Relaxed structures from a DFT study of the gas-phase addition MoO2Br2 + Si2H6 → MoO(SiH3O)(SiH3)Br2

They can include metastable forms and fragments. Learned potentials proposed many of the starting structures.

A free molecule (2 Br, 6 H, 1 Mo, 2 O and 2 Si atoms, singlet), relaxed in ωB97X-D3(BJ):
13
pbc="F F F"
Mo -1.167 -0.247 0.233
Br -0.715 1.856 -0.944
Br -0.173 -1.727 1.872
O -2.751 -0.119 0.657
O -0.633 -1.203 -1.267
Si 0.819 -1.164 -2.093
H 1.17 -2.56 -2.438
H 0.642 -0.338 -3.308
H 1.855 -0.574 -1.208
Si 0.041 1.305 1.896
H -0.082 0.833 3.296
H -0.464 2.695 1.839
H 1.459 1.243 1.466
